Relaxed structures from a DFT study of these cases:
- MoOF4 adsorbed on a full inhibitor layer of acetic acid (bound by AcOH → C2H3O2* + ½ H2; 7.4 per nm²) on bare W(110)
- the reaction MoOF4 → MoOF3* + F* at a full inhibitor layer of acetic acid (bound by AcOH → C2H3O2* + ½ H2; 7.4 per nm²) on bare W(110)
- the reaction MoOF4 → MoF4* + O* at a full inhibitor layer of acetic acid (bound by AcOH → C2H3O2* + ½ H2; 7.4 per nm²) on bare W(110)
- the reaction [C2H3O2]* + MoOF4 → F* + [C2H3O2]MoOF3* at a full inhibitor layer of acetic acid (bound by AcOH → C2H3O2* + ½ H2; 7.4 per nm²) on bare W(110)
- MoOF4 adsorbed on a full inhibitor layer of acetic acid (bound by AcOH → C2H3O2* + ½ H2; 7.4 per nm²), less one molecule per cell, on bare W(110)
- the reaction MoOF4 → MoF4* + O* at a full inhibitor layer of acetic acid (bound by AcOH → C2H3O2* + ½ H2; 7.4 per nm²), less one molecule per cell, on bare W(110)

They can include metastable forms and reference structures, such as a clean host or a free molecule. Learned potentials proposed many of the starting structures, and made any amorphous part.

A slab (C22F4H33MoO23W84), relaxed in r2SCAN+rVV10 with the first 42 atoms held:
167
Lattice="12.9382 0 0 -5.9863 11.47 0 0 0 27.5" pbc="T T F"
W 3.862 0.273 6
W 11.586 0.819 6
W 6.373 1.365 6
W 1.159 1.912 6
W 8.883 2.458 6
W 3.669 3.004 6
W -1.545 3.55 6
W 6.179 4.096 6
W 0.965 4.643 6
W 8.69 5.189 6
W 3.476 5.735 6
W -1.738 6.281 6
W 5.986 6.827 6
W 0.772 7.374 6
W 8.497 7.92 6
W 3.283 8.466 6
W -1.931 9.012 6
W 5.793 9.558 6
W 0.579 10.104 6
W -4.635 10.651 6
W 3.09 11.197 6
W 0 0 8.235
W 7.724 0.546 8.235
W 2.51 1.092 8.235
W 10.235 1.639 8.235
W 5.021 2.185 8.235
W -0.193 2.731 8.235
W 7.531 3.277 8.235
W 2.317 3.823 8.235
W 10.042 4.37 8.235
W 4.828 4.916 8.235
W -0.386 5.462 8.235
W 7.338 6.008 8.235
W 2.124 6.554 8.235
W -3.09 7.101 8.235
W 4.635 7.647 8.235
W -0.579 8.193 8.235
W 7.145 8.739 8.235
W 1.931 9.285 8.235
W -3.283 9.832 8.235
W 4.441 10.378 8.235
W -0.772 10.924 8.235
W -1.555 3.552 10.448
W -1.928 9.011 10.446
W 3.856 0.275 10.464
W 11.585 0.813 10.456
W 6.369 1.366 10.48
W 1.159 1.918 10.459
W 8.88 2.456 10.458
W 3.674 3.016 10.473
W 6.17 4.094 10.482
W 0.975 4.64 10.463
W 8.679 5.192 10.457
W 3.485 5.729 10.474
W -1.728 6.284 10.452
W 5.977 6.821 10.476
W 0.778 7.369 10.477
W 8.499 7.92 10.453
W 3.281 8.462 10.465
W 5.796 9.563 10.472
W 0.578 10.106 10.458
W -4.629 10.652 10.457
W 3.088 11.195 10.454
W -0.222 2.735 12.627
W 10.035 4.37 12.64
W -3.092 7.12 12.645
W -0.756 10.888 12.65
W 12.923 0.026 12.66
W 7.724 0.52 12.68
W 2.527 1.075 12.667
W 10.189 1.66 12.665
W 5.021 2.182 12.694
W 7.514 3.27 12.671
W 2.299 3.832 12.694
W -0.397 5.471 12.654
W 7.366 5.984 12.667
W 2.144 6.539 12.687
W 4.662 7.651 12.668
W -0.577 8.184 12.68
W 7.152 8.768 12.652
W 1.972 9.259 12.66
W -3.292 9.825 12.676
W 4.44 10.409 12.676
W 4.82 4.931 12.823
O 12.71 0.021 14.721
O 2.53 0.812 14.737
O 10.138 1.951 14.733
O -0.147 2.84 14.694
O 7.337 3.092 14.718
O 1.937 3.584 14.711
O 9.972 4.166 14.701
O -0.429 5.679 14.715
O 7.657 6.096 14.71
O -3.252 6.989 14.682
O -0.62 7.896 14.75
O 4.887 7.858 14.731
O 6.943 8.699 14.709
O 2.056 9.024 14.724
O -3.27 10.063 14.728
O 4.649 10.688 14.743
O -0.554 10.886 14.705
O 7.499 0.238 14.754
O 5.282 2.243 14.755
O 4.971 5.031 14.812
O 2.234 6.814 14.759
C 6.34 2.622 15.35
C 9.996 3.063 15.325
C 0.893 3.206 15.316
C 8.668 6.562 15.312
C -0.592 6.773 15.336
C 2.25 7.939 15.348
C 5.902 8.326 15.334
C -3.334 11.171 15.337
C 0.518 11.164 15.322
C 5.642 11.22 15.326
C 4.867 5.079 16.115
H 2.77 5.082 16.158
H 3.506 3.529 16.458
C 3.583 4.592 16.682
C 11.539 0.121 16.768
H 11.713 1.192 16.837
C 6.452 2.49 16.823
C 9.835 3.11 16.807
C 0.864 3.164 16.809
C 8.687 6.648 16.791
C -0.747 6.697 16.818
C 2.504 7.995 16.818
C 5.857 8.469 16.809
H 0.339 9.721 16.828
C 0.572 10.784 16.765
C -3.273 11.168 16.828
O 5.781 5.462 16.856
H -1.546 5.994 17.046
H 7.24 1.773 17.051
H 8.98 3.735 17.059
H 3.201 7.219 17.124
H -3.839 7.613 17.091
H 2.892 8.975 17.08
H 5.038 9.128 17.084
H 3.252 0.577 17.184
H 9.693 2.118 17.224
H 1.577 2.42 17.168
H -0.131 2.905 17.155
H 1.16 4.122 17.231
H 9.335 5.871 17.197
H 7.699 6.5 17.196
H -0.981 7.669 17.245
H 6.797 8.853 17.194
H -2.799 10.257 17.185
H 1.552 10.979 17.192
H -4.29 11.212 17.226
H 4.573 11.351 17.174
H 5.515 2.175 17.272
H 6.755 3.437 17.256
H 10.717 3.571 17.258
H 0.165 6.298 17.265
H 5.653 7.506 17.261
H 6.328 11.092 17.347
H -0.193 11.319 17.326
H 1.577 7.846 17.374
H 3.541 4.758 17.752
F 7.525 4.562 18.95
F 5.037 3.777 19.153
F 4.31 6.31 19.213
F 6.798 7.032 19.187
Mo 5.93 5.395 19.531
O 6.019 5.318 21.183

A slab (C22F4H33MoO23W84, net moment 0.6 μB), relaxed in r2SCAN+rVV10 with the first 42 atoms held:
167
Lattice="12.9382 0 0 -5.9863 11.47 0 0 0 27.5" pbc="T T F"
W 3.862 0.273 6
W 11.586 0.819 6
W 6.373 1.365 6
W 1.159 1.912 6
W 8.883 2.458 6
W 3.669 3.004 6
W -1.545 3.55 6
W 6.179 4.096 6
W 0.965 4.643 6
W 8.69 5.189 6
W 3.476 5.735 6
W -1.738 6.281 6
W 5.986 6.827 6
W 0.772 7.374 6
W 8.497 7.92 6
W 3.283 8.466 6
W -1.931 9.012 6
W 5.793 9.558 6
W 0.579 10.104 6
W -4.635 10.651 6
W 3.09 11.197 6
W 0 0 8.235
W 7.724 0.546 8.235
W 2.51 1.092 8.235
W 10.235 1.639 8.235
W 5.021 2.185 8.235
W -0.193 2.731 8.235
W 7.531 3.277 8.235
W 2.317 3.823 8.235
W 10.042 4.37 8.235
W 4.828 4.916 8.235
W -0.386 5.462 8.235
W 7.338 6.008 8.235
W 2.124 6.554 8.235
W -3.09 7.101 8.235
W 4.635 7.647 8.235
W -0.579 8.193 8.235
W 7.145 8.739 8.235
W 1.931 9.285 8.235
W -3.283 9.832 8.235
W 4.441 10.378 8.235
W -0.772 10.924 8.235
W -1.554 3.552 10.449
W -1.928 9.011 10.446
W 3.856 0.275 10.464
W 11.586 0.814 10.456
W 6.37 1.366 10.481
W 1.159 1.918 10.459
W 8.881 2.456 10.458
W 3.675 3.016 10.472
W 6.171 4.093 10.481
W 0.975 4.64 10.463
W 8.68 5.192 10.456
W 3.484 5.73 10.47
W -1.728 6.284 10.452
W 5.977 6.821 10.476
W 0.777 7.37 10.476
W 8.498 7.92 10.453
W 3.28 8.463 10.465
W 5.796 9.563 10.473
W 0.578 10.106 10.459
W -4.629 10.652 10.458
W 3.089 11.195 10.454
W -0.218 2.735 12.63
W 10.036 4.37 12.64
W -3.093 7.119 12.643
W 12.923 0.026 12.66
W 7.724 0.52 12.68
W 2.528 1.074 12.668
W 10.192 1.661 12.665
W 5.022 2.182 12.694
W 7.515 3.27 12.671
W 2.301 3.832 12.692
W -0.397 5.471 12.655
W 7.366 5.984 12.668
W 2.141 6.54 12.685
W 4.658 7.651 12.666
W -0.578 8.185 12.68
W 7.148 8.768 12.657
W 1.971 9.259 12.662
W -3.293 9.824 12.676
W 4.439 10.41 12.677
W -0.757 10.888 12.651
W 4.819 4.932 12.82
O 12.711 0.022 14.718
O 2.525 0.808 14.736
O 10.143 1.955 14.731
O -0.132 2.844 14.696
O 7.336 3.097 14.716
O 1.952 3.59 14.712
O 9.973 4.169 14.7
O -0.432 5.68 14.714
O 7.659 6.1 14.704
O -3.252 6.994 14.677
O -0.624 7.896 14.748
O 4.875 7.854 14.728
O 6.929 8.697 14.716
O 2.052 9.022 14.725
O -3.274 10.06 14.726
O 4.649 10.693 14.743
O -0.555 10.891 14.705
O 7.499 0.241 14.752
O 5.283 2.248 14.754
O 4.951 5.026 14.786
O 2.228 6.811 14.755
C 9.998 3.066 15.325
C 0.908 3.21 15.318
C 8.665 6.573 15.31
C -0.6 6.774 15.336
C 2.241 7.934 15.348
C 5.884 8.324 15.337
C -3.345 11.166 15.338
C 0.517 11.17 15.324
C 5.642 11.226 15.325
C 6.338 2.631 15.351
C 4.879 5.097 16.099
H 2.782 5.09 16.172
H 3.532 3.547 16.5
C 3.606 4.617 16.696
C 11.542 0.137 16.764
H 11.718 1.208 16.824
C 6.446 2.509 16.825
C 9.837 3.11 16.807
C 0.881 3.167 16.811
O 5.809 5.491 16.799
C -0.775 6.697 16.815
C 8.68 6.678 16.788
C 2.478 7.983 16.821
C 5.819 8.485 16.811
H 0.343 9.734 16.836
C 0.57 10.798 16.767
C -3.301 11.164 16.829
H -1.629 6.055 17.026
H 7.23 1.79 17.06
H 8.976 3.726 17.061
H 3.181 7.214 17.132
H -3.692 7.559 17.085
H 2.849 8.965 17.098
H 5.013 9.172 17.056
H 3.279 0.536 17.186
H 9.703 2.117 17.223
H 1.588 2.415 17.167
H -0.116 2.919 17.159
H 1.192 4.12 17.234
H 9.161 5.799 17.219
H 7.678 6.703 17.185
H -0.945 7.68 17.248
H 6.76 8.852 17.209
H -2.897 10.224 17.197
H 1.547 11 17.196
H -4.316 11.286 17.215
H 4.577 11.372 17.175
H 5.507 2.202 17.276
H 6.753 3.456 17.257
H 10.714 3.58 17.259
H 0.099 6.228 17.27
H 5.577 7.54 17.282
H 6.331 11.111 17.345
H -0.2 11.331 17.325
H 1.547 7.814 17.363
H 3.585 4.809 17.762
F 7.568 4.588 18.933
F 5.079 3.81 19.169
F 4.365 6.344 19.212
F 6.852 7.068 19.193
Mo 5.986 5.425 19.576
O 6.088 5.349 21.227

A slab (C22F4H33MoO23W84), relaxed in r2SCAN+rVV10 with the first 42 atoms held:
167
Lattice="12.9382 0 0 -5.9863 11.47 0 0 0 27.5" pbc="T T F"
W 3.862 0.273 6
W 11.586 0.819 6
W 6.373 1.365 6
W 1.159 1.912 6
W 8.883 2.458 6
W 3.669 3.004 6
W -1.545 3.55 6
W 6.179 4.096 6
W 0.965 4.643 6
W 8.69 5.189 6
W 3.476 5.735 6
W -1.738 6.281 6
W 5.986 6.827 6
W 0.772 7.374 6
W 8.497 7.92 6
W 3.283 8.466 6
W -1.931 9.012 6
W 5.793 9.558 6
W 0.579 10.104 6
W -4.635 10.651 6
W 3.09 11.197 6
W 0 0 8.235
W 7.724 0.546 8.235
W 2.51 1.092 8.235
W 10.235 1.639 8.235
W 5.021 2.185 8.235
W -0.193 2.731 8.235
W 7.531 3.277 8.235
W 2.317 3.823 8.235
W 10.042 4.37 8.235
W 4.828 4.916 8.235
W -0.386 5.462 8.235
W 7.338 6.008 8.235
W 2.124 6.554 8.235
W -3.09 7.101 8.235
W 4.635 7.647 8.235
W -0.579 8.193 8.235
W 7.145 8.739 8.235
W 1.931 9.285 8.235
W -3.283 9.832 8.235
W 4.441 10.378 8.235
W -0.772 10.924 8.235
W -4.644 10.629 10.439
W 3.085 11.203 10.442
W 3.846 0.276 10.478
W 11.594 0.813 10.471
W 6.363 1.374 10.481
W 1.147 1.899 10.476
W 8.885 2.458 10.458
W 3.675 3.029 10.47
W -1.54 3.548 10.469
W 6.177 4.09 10.478
W 0.97 4.65 10.454
W 8.692 5.187 10.462
W 3.488 5.751 10.457
W -1.724 6.278 10.466
W 5.984 6.83 10.465
W 0.775 7.374 10.476
W 8.513 7.915 10.466
W 3.277 8.47 10.458
W -1.935 9.009 10.464
W 5.797 9.566 10.474
W 0.566 10.114 10.458
W 2.449 1.009 12.603
W 10.204 1.651 12.648
W 2.349 3.864 12.599
W 1.954 9.296 12.637
W 12.925 0.017 12.722
W 7.71 0.546 12.665
W -0.184 2.73 12.695
W 7.51 3.267 12.672
W 10.068 4.363 12.667
W -0.364 5.457 12.682
W 7.365 5.982 12.65
W 2.154 6.55 12.682
W -3.08 7.072 12.676
W 4.67 7.663 12.669
W -0.578 8.17 12.671
W 7.165 8.761 12.654
W -3.286 9.833 12.715
W 4.414 10.395 12.66
W -0.762 10.893 12.669
W 5.025 2.181 12.755
W 4.854 4.99 12.763
O 3.133 2.434 13.769
O 7.521 0.336 14.742
O 10.14 1.87 14.702
O 7.367 3.198 14.741
O 4.823 4.944 14.705
O -0.363 5.708 14.749
O 7.584 6.015 14.708
O -3.295 6.854 14.744
O 2.29 6.915 14.744
O 4.934 7.828 14.736
O -0.599 7.922 14.746
O 6.992 8.656 14.7
O 2.024 9.112 14.698
O -3.123 9.729 14.729
O 4.537 10.587 14.699
O -0.487 10.877 14.715
O 5.369 2.246 14.815
O -0.083 2.877 14.755
O 9.973 4.082 14.752
O 6.578 11.446 14.77
C 9.925 2.952 15.325
H 2.242 4.716 15.324
C 8.626 6.371 15.331
C 2.283 8.044 15.325
C 5.972 8.242 15.338
C 5.488 11.138 15.338
C 0.55 11.265 15.331
C 6.363 2.772 15.392
C -0.47 6.816 15.353
C 0.338 2.68 15.926
H 3.111 3.301 15.914
C 4.278 5.043 15.904
C -2.917 10.16 15.883
C 2.962 4.366 16.068
O -2.935 11.419 16.135
O 1.203 1.788 16.192
H -2.499 8.212 16.553
H -0.934 4.209 16.677
C 9.568 2.85 16.769
O 4.861 5.574 16.831
C 8.645 6.225 16.816
C -0.409 6.804 16.847
C 2.609 8.138 16.777
C 6.044 8.237 16.822
C 0.579 11.055 16.807
C 5.259 11.438 16.78
H 9.033 1.917 16.919
C 6.33 2.897 16.877
H 3.132 9.078 16.947
H 11.673 0.933 17.035
C -0.172 3.532 17.041
C -2.66 9.191 16.98
H 0.422 9.994 16.999
H 4.189 11.432 16.971
H 8.949 3.688 17.064
H 2.604 4.547 17.078
H 7.808 5.612 17.139
H 9.591 5.789 17.131
H 6.134 7.201 17.144
H 3.216 7.291 17.089
H 6.617 3.907 17.161
H 0.472 6.249 17.167
H -0.383 7.812 17.244
H 6.884 8.839 17.156
H 1.53 11.362 17.234
H 5.742 0.128 17.277
H 7.032 2.202 17.331
H 5.333 2.689 17.25
H -1.282 6.293 17.255
H 8.557 7.203 17.286
H 5.118 8.601 17.256
H 10.451 2.83 17.401
H 1.701 8.163 17.379
H 5.759 10.712 17.413
H 0.665 4.096 17.453
H -1.807 9.525 17.57
F -5.038 10.817 17.585
Mo 2.142 0.822 17.692
H -3.511 9.187 17.661
F 3.431 2.174 17.876
H -0.521 2.908 17.863
F 0.981 1.609 18.949
F -2.864 11.34 18.99

A slab (C22F4H33MoO23W84), relaxed in r2SCAN+rVV10 with the first 42 atoms held:
167
Lattice="12.9382 0 0 -5.9863 11.47 0 0 0 27.5" pbc="T T F"
W 3.862 0.273 6
W 11.586 0.819 6
W 6.373 1.365 6
W 1.159 1.912 6
W 8.883 2.458 6
W 3.669 3.004 6
W -1.545 3.55 6
W 6.179 4.096 6
W 0.965 4.643 6
W 8.69 5.189 6
W 3.476 5.735 6
W -1.738 6.281 6
W 5.986 6.827 6
W 0.772 7.374 6
W 8.497 7.92 6
W 3.283 8.466 6
W -1.931 9.012 6
W 5.793 9.558 6
W 0.579 10.104 6
W -4.635 10.651 6
W 3.09 11.197 6
W 0 0 8.235
W 7.724 0.546 8.235
W 2.51 1.092 8.235
W 10.235 1.639 8.235
W 5.021 2.185 8.235
W -0.193 2.731 8.235
W 7.531 3.277 8.235
W 2.317 3.823 8.235
W 10.042 4.37 8.235
W 4.828 4.916 8.235
W -0.386 5.462 8.235
W 7.338 6.008 8.235
W 2.124 6.554 8.235
W -3.09 7.101 8.235
W 4.635 7.647 8.235
W -0.579 8.193 8.235
W 7.145 8.739 8.235
W 1.931 9.285 8.235
W -3.283 9.832 8.235
W 4.441 10.378 8.235
W -0.772 10.924 8.235
W 3.28 8.47 10.449
W -4.649 10.624 10.432
W 3.088 11.205 10.437
W 3.849 0.275 10.476
W 11.595 0.813 10.468
W 6.368 1.375 10.478
W 1.16 1.91 10.486
W 8.889 2.46 10.451
W 3.673 3.017 10.485
W -1.535 3.552 10.47
W 6.179 4.089 10.468
W 0.976 4.644 10.474
W 8.689 5.189 10.46
W 3.475 5.737 10.483
W -1.726 6.278 10.464
W 5.984 6.836 10.457
W 0.776 7.372 10.474
W 8.505 7.912 10.465
W -1.937 9.008 10.453
W 5.795 9.564 10.475
W 0.566 10.118 10.453
W 2.451 0.986 12.603
W 10.207 1.643 12.635
W 1.943 9.32 12.617
W 12.924 0.009 12.71
W 7.713 0.562 12.665
W -0.17 2.744 12.698
W 7.525 3.273 12.654
W 10.079 4.36 12.666
W 4.856 4.993 12.673
W -0.376 5.475 12.684
W 7.351 5.983 12.666
W 2.129 6.603 12.682
W -3.089 7.065 12.665
W 4.663 7.666 12.671
W -0.588 8.18 12.655
W 7.152 8.749 12.66
W -3.288 9.819 12.693
W 4.412 10.391 12.658
W -0.763 10.895 12.663
W 5.036 2.195 12.755
W 2.317 3.859 12.762
O 3.216 2.294 13.784
O 7.496 0.402 14.739
O 10.174 1.845 14.688
O 7.447 3.253 14.716
O 4.595 4.961 14.741
O 7.59 5.997 14.739
O -3.279 6.816 14.734
O 4.91 7.784 14.743
O -0.614 7.969 14.728
O 6.97 8.625 14.738
O 1.966 9.223 14.667
O -3.143 9.584 14.699
O 4.549 10.561 14.702
O -0.512 10.941 14.709
O 5.421 2.365 14.848
O -0.141 2.908 14.754
O 10.026 4.062 14.754
O 2.439 4.405 14.809
O -0.375 5.755 14.758
O 2.265 7.032 14.783
O 6.594 11.422 14.764
C 10.019 2.93 15.322
C 8.66 6.324 15.334
C -0.477 6.869 15.345
C 2.234 8.177 15.322
C 5.961 8.156 15.344
C 5.516 11.088 15.336
C 0.504 11.376 15.33
C 6.42 2.915 15.381
C 3.503 4.783 15.37
C -3.024 10.085 15.837
C 0.37 2.747 15.894
O -3.071 11.349 16.004
O 1.228 1.84 16.121
H -2.603 8.188 16.644
H -0.855 4.285 16.694
C 9.802 2.799 16.792
C 6.388 3.27 16.83
C 3.481 5.057 16.836
C 8.749 6.121 16.812
C -0.387 6.905 16.84
C 6.034 7.982 16.825
C 2.53 8.387 16.771
H 3.23 9.22 16.839
C 0.461 11.317 16.819
C 5.329 11.309 16.798
H 9.013 2.063 16.943
H 6.124 4.33 16.87
C -0.044 3.643 17.012
H 6.215 6.924 17.026
C -2.835 9.18 17.003
H 4.27 11.462 16.996
H 11.909 0.682 17.138
H 8.043 5.359 17.129
H 2.507 5.454 17.11
H 4.263 5.765 17.097
H 9.763 5.833 17.076
H 0.206 10.303 17.128
H 5.643 0.492 17.181
H 0.54 6.429 17.157
H 2.938 7.502 17.243
H -0.422 7.927 17.2
H 6.844 8.573 17.246
H 7.398 0.142 17.258
F 3.705 2.149 17.296
H 10.693 2.404 17.271
H 7.363 3.152 17.289
H 9.539 3.742 17.254
H 0.822 4.246 17.287
H -1.204 6.343 17.291
H 8.521 7.047 17.335
H 5.091 8.246 17.297
H 1.627 8.691 17.298
H 5.631 2.711 17.364
H 3.635 4.128 17.381
H 5.682 10.451 17.365
Mo 2.29 0.942 17.571
H -3.75 9.176 17.599
H -2.057 9.573 17.658
F -4.995 11.054 17.842
H -0.293 3.063 17.901
F 3.422 0.071 18.821
F 1.491 1.998 18.917

A slab (C22H33O22W84), relaxed in r2SCAN+rVV10 with the first 42 atoms held:
161
Lattice="12.9382 0 0 -5.9863 11.47 0 0 0 25" pbc="T T F"
W 3.862 0.273 6
W 11.586 0.819 6
W 6.373 1.365 6
W 1.159 1.912 6
W 8.883 2.458 6
W 3.669 3.004 6
W -1.545 3.55 6
W 6.179 4.096 6
W 0.965 4.643 6
W 8.69 5.189 6
W 3.476 5.735 6
W -1.738 6.281 6
W 5.986 6.827 6
W 0.772 7.374 6
W 8.497 7.92 6
W 3.283 8.466 6
W -1.931 9.012 6
W 5.793 9.558 6
W 0.579 10.104 6
W -4.635 10.651 6
W 3.09 11.197 6
W 0 0 8.235
W 7.724 0.546 8.235
W 2.51 1.092 8.235
W 10.235 1.639 8.235
W 5.021 2.185 8.235
W -0.193 2.731 8.235
W 7.531 3.277 8.235
W 2.317 3.823 8.235
W 10.042 4.37 8.235
W 4.828 4.916 8.235
W -0.386 5.462 8.235
W 7.338 6.008 8.235
W 2.124 6.554 8.235
W -3.09 7.101 8.235
W 4.635 7.647 8.235
W -0.579 8.193 8.235
W 7.145 8.739 8.235
W 1.931 9.285 8.235
W -3.283 9.832 8.235
W 4.441 10.378 8.235
W -0.772 10.924 8.235
W -1.936 9.01 10.443
W 3.091 11.199 10.445
W 3.854 0.274 10.464
W 11.599 0.827 10.474
W 6.371 1.363 10.471
W 1.155 1.921 10.469
W 8.89 2.46 10.459
W 3.664 3.004 10.467
W -1.542 3.554 10.48
W 6.182 4.091 10.459
W 0.957 4.631 10.471
W 8.686 5.189 10.465
W 3.479 5.731 10.467
W -1.733 6.277 10.468
W 5.981 6.831 10.459
W 0.774 7.368 10.47
W 8.497 7.917 10.46
W 3.279 8.465 10.453
W 5.797 9.563 10.473
W 0.577 10.109 10.453
W -4.628 10.655 10.467
W 10.214 1.656 12.649
W -0.598 8.209 12.642
W 1.959 9.273 12.643
W -0.012 0.021 12.672
W 7.731 0.528 12.666
W 2.539 1.083 12.693
W 5.03 2.171 12.662
W 7.514 3.271 12.659
W 2.335 3.808 12.685
W 10.041 4.358 12.68
W 4.83 4.94 12.67
W -0.414 5.481 12.693
W 7.336 5.977 12.664
W 2.129 6.564 12.658
W -3.118 7.104 12.662
W 4.656 7.647 12.659
W 7.141 8.748 12.661
W -3.299 9.821 12.679
W 4.426 10.387 12.662
W -0.75 10.898 12.652
W -0.151 2.749 12.799
O 7.522 0.31 14.745
O 2.62 0.799 14.732
O 10.156 1.846 14.712
O 7.306 3.145 14.731
O 2.578 3.976 14.741
O -0.516 5.84 14.747
O -3.324 6.916 14.733
O 4.872 7.75 14.727
O -0.665 8.055 14.702
O 6.928 8.604 14.747
O 2.008 9.054 14.707
O -3.265 10.047 14.731
O 4.601 10.562 14.722
O -0.527 10.937 14.716
O 6.674 11.361 14.716
O 5.253 2.278 14.752
O -0.101 2.798 14.776
O 9.959 4.063 14.781
O 4.606 4.901 14.764
O 7.58 5.998 14.753
O 2.224 6.84 14.765
C 6.276 2.737 15.34
C 9.977 2.927 15.343
C 8.623 6.412 15.338
C -0.655 6.954 15.327
C 2.226 7.975 15.328
C 5.916 8.121 15.336
C 5.62 11.023 15.325
C -3.276 11.163 15.338
C 0.535 11.264 15.324
C 3.576 4.459 15.351
C 0.323 2.741 16.023
H 0.809 4.779 16.31
O 0.733 1.736 16.572
H -0.83 4.392 16.722
C 6.292 2.814 16.834
C 9.769 2.814 16.822
C 0.191 4.026 16.788
C 3.499 4.499 16.845
C 8.722 6.288 16.825
C -0.812 7.02 16.815
C 5.945 7.942 16.821
C 2.512 8.084 16.793
C 0.584 10.999 16.795
C -3.179 11.148 16.825
C 5.56 11.173 16.809
H 9.386 1.821 17.047
H 5.789 6.883 17.036
H 3.023 9.028 16.974
H 0.362 9.943 16.951
H 11.654 0.755 17.06
H 6.483 3.848 17.128
H 2.701 5.179 17.137
H 9.519 5.583 17.051
H -1.627 6.376 17.132
H 3.125 7.251 17.125
H -1.027 8.045 17.11
H -2.547 10.32 17.141
H 3.18 0.633 17.188
H 7.108 2.208 17.223
H 3.223 3.511 17.219
H 9.073 3.573 17.168
H 6.891 8.275 17.235
H 4.618 10.784 17.19
H -4.183 11.019 17.234
H 1.565 11.237 17.203
H 5.797 0.101 17.307
H 5.35 2.476 17.255
H 4.437 4.831 17.281
H 7.793 5.924 17.254
H 0.085 6.66 17.317
H 8.993 7.25 17.262
H 5.13 8.494 17.283
H 6.405 10.666 17.274
H 10.715 2.941 17.353
H 1.587 8.093 17.37
H 0.485 3.863 17.824

A slab (C22F4H33MoO23W84, net moment 1.8 μB), relaxed in r2SCAN+rVV10 with the first 42 atoms held:
167
Lattice="12.9382 0 0 -5.9863 11.47 0 0 0 27.5" pbc="T T F"
W 3.862 0.273 6
W 11.586 0.819 6
W 6.373 1.365 6
W 1.159 1.912 6
W 8.883 2.458 6
W 3.669 3.004 6
W -1.545 3.55 6
W 6.179 4.096 6
W 0.965 4.643 6
W 8.69 5.189 6
W 3.476 5.735 6
W -1.738 6.281 6
W 5.986 6.827 6
W 0.772 7.374 6
W 8.497 7.92 6
W 3.283 8.466 6
W -1.931 9.012 6
W 5.793 9.558 6
W 0.579 10.104 6
W -4.635 10.651 6
W 3.09 11.197 6
W 0 0 8.235
W 7.724 0.546 8.235
W 2.51 1.092 8.235
W 10.235 1.639 8.235
W 5.021 2.185 8.235
W -0.193 2.731 8.235
W 7.531 3.277 8.235
W 2.317 3.823 8.235
W 10.042 4.37 8.235
W 4.828 4.916 8.235
W -0.386 5.462 8.235
W 7.338 6.008 8.235
W 2.124 6.554 8.235
W -3.09 7.101 8.235
W 4.635 7.647 8.235
W -0.579 8.193 8.235
W 7.145 8.739 8.235
W 1.931 9.285 8.235
W -3.283 9.832 8.235
W 4.441 10.378 8.235
W -0.772 10.924 8.235
W 8.889 2.46 10.45
W 3.281 8.47 10.449
W -4.648 10.625 10.433
W 3.087 11.205 10.436
W 3.848 0.274 10.478
W 11.596 0.815 10.468
W 6.368 1.375 10.477
W 1.16 1.909 10.488
W 3.672 3.016 10.485
W -1.535 3.552 10.469
W 6.179 4.09 10.467
W 0.975 4.641 10.473
W 8.689 5.19 10.459
W 3.475 5.736 10.483
W -1.726 6.278 10.462
W 5.984 6.836 10.457
W 0.776 7.371 10.473
W 8.506 7.913 10.465
W -1.937 9.008 10.452
W 5.795 9.565 10.474
W 0.567 10.118 10.452
W 2.45 0.985 12.612
W 10.204 1.645 12.634
W 1.945 9.318 12.616
W 12.921 0.011 12.71
W 7.714 0.561 12.665
W -0.173 2.747 12.713
W 7.526 3.274 12.652
W 10.077 4.364 12.664
W 4.858 4.993 12.672
W -0.375 5.475 12.683
W 7.35 5.983 12.666
W 2.13 6.602 12.681
W -3.088 7.067 12.666
W 4.663 7.666 12.671
W -0.587 8.18 12.654
W 7.151 8.751 12.658
W -3.286 9.818 12.7
W 4.41 10.392 12.659
W -0.761 10.892 12.661
W 5.04 2.193 12.755
W 2.313 3.857 12.761
O 3.225 2.302 13.776
O 7.497 0.401 14.736
O 10.166 1.849 14.681
O -0.181 2.921 14.746
O 7.451 3.254 14.709
O 10.023 4.065 14.747
O 4.594 4.953 14.735
O 7.59 6 14.737
O -3.278 6.815 14.728
O 4.909 7.783 14.74
O -0.613 7.968 14.723
O 6.967 8.626 14.732
O 1.968 9.22 14.665
O -3.144 9.577 14.694
O 4.544 10.562 14.7
O -0.507 10.936 14.701
O 5.429 2.364 14.84
O 2.436 4.409 14.8
O -0.376 5.755 14.752
O 2.265 7.029 14.778
O 6.589 11.418 14.754
C 10.018 2.934 15.317
C 8.661 6.327 15.332
C -0.479 6.868 15.342
C 2.234 8.173 15.32
C 5.96 8.157 15.342
C 5.514 11.089 15.333
C 0.504 11.375 15.328
C 6.425 2.914 15.376
C 3.502 4.774 15.366
C -3.022 10.116 15.828
C 0.377 2.736 15.879
O -3.065 11.368 15.957
O 1.229 1.842 16.059
H -0.845 4.27 16.718
H -2.597 8.223 16.655
C 9.811 2.806 16.788
C 6.397 3.264 16.825
C 3.484 5.028 16.834
C 8.749 6.135 16.81
C -0.394 6.902 16.836
C 6.034 7.988 16.823
C 2.527 8.377 16.77
H 3.23 9.206 16.843
C 0.454 11.317 16.815
C 5.334 11.315 16.794
H 9.027 2.066 16.947
H 6.128 4.323 16.868
C -0.027 3.624 17.01
H 6.214 6.931 17.028
C -2.835 9.219 17.001
H 4.276 11.46 16.999
H 11.915 0.69 17.126
H 2.511 5.42 17.119
H 8.038 5.383 17.137
H 4.267 5.731 17.105
H 9.761 5.841 17.075
H 0.203 10.302 17.123
H 5.627 0.482 17.173
F 3.758 2.106 17.228
H 9.546 3.749 17.249
H 0.532 6.425 17.154
H 2.929 7.487 17.239
H -0.434 7.923 17.199
H 6.845 8.582 17.24
H 7.386 0.149 17.26
H 10.708 2.418 17.261
H 7.376 3.152 17.278
H 0.842 4.226 17.274
H -1.211 6.336 17.282
H 8.533 7.069 17.325
H 5.092 8.254 17.295
H 1.624 8.684 17.295
H 5.644 2.7 17.361
H 3.64 4.087 17.361
H 5.702 10.463 17.361
Mo 2.31 0.956 17.619
H -3.755 9.221 17.589
H -2.071 9.627 17.662
F -4.989 11.051 17.802
H -0.255 3.036 17.899
F 3.48 0.065 18.87
F 1.535 2.005 18.985
